Relaxed surfaces of TaCu3Te4 (I-4c2)

Miller indices refer to the conventional cell with roughly a = 8.2 Å, c = 12.9 Å. A slab's termination, or an adsorbate's site, needn't be the most stable one. Unless it was free, the lattice is the bulk crystal's, which may come from another functional.

A (001) slab (12 Cu, 4 Ta and 16 Te atoms), relaxed in r2SCAN:
32
Lattice="8.2435 0 0 0 8.2435 0 0 0 24.6534" pbc="T T F"
Te 0.153 2.066 7.454
Te 4.274 2.056 7.454
Te 3.969 6.187 7.454
Te 8.091 6.178 7.454
Ta 0 0 9.089
Cu 4.122 0 9.107
Cu 2.217 1.907 9.1
Cu 6.339 2.215 9.1
Cu 0 4.122 9.107
Ta 4.122 4.122 9.089
Cu 1.904 6.028 9.1
Cu 6.026 6.337 9.1
Te 6.19 0.147 10.744
Te 2.068 3.975 10.744
Te 6.176 4.269 10.744
Te 2.054 8.096 10.744
Te 3.975 2.068 13.909
Te 8.096 2.054 13.909
Te 0.147 6.19 13.909
Te 4.269 6.176 13.909
Cu 4.122 0 15.547
Cu 0 4.122 15.547
Ta 0 0 15.564
Cu 6.028 1.904 15.553
Cu 1.907 2.217 15.553
Ta 4.122 4.122 15.564
Cu 6.337 6.026 15.553
Cu 2.215 6.339 15.553
Te 2.066 0.153 17.199
Te 6.187 3.969 17.199
Te 2.056 4.274 17.199
Te 6.178 8.091 17.199
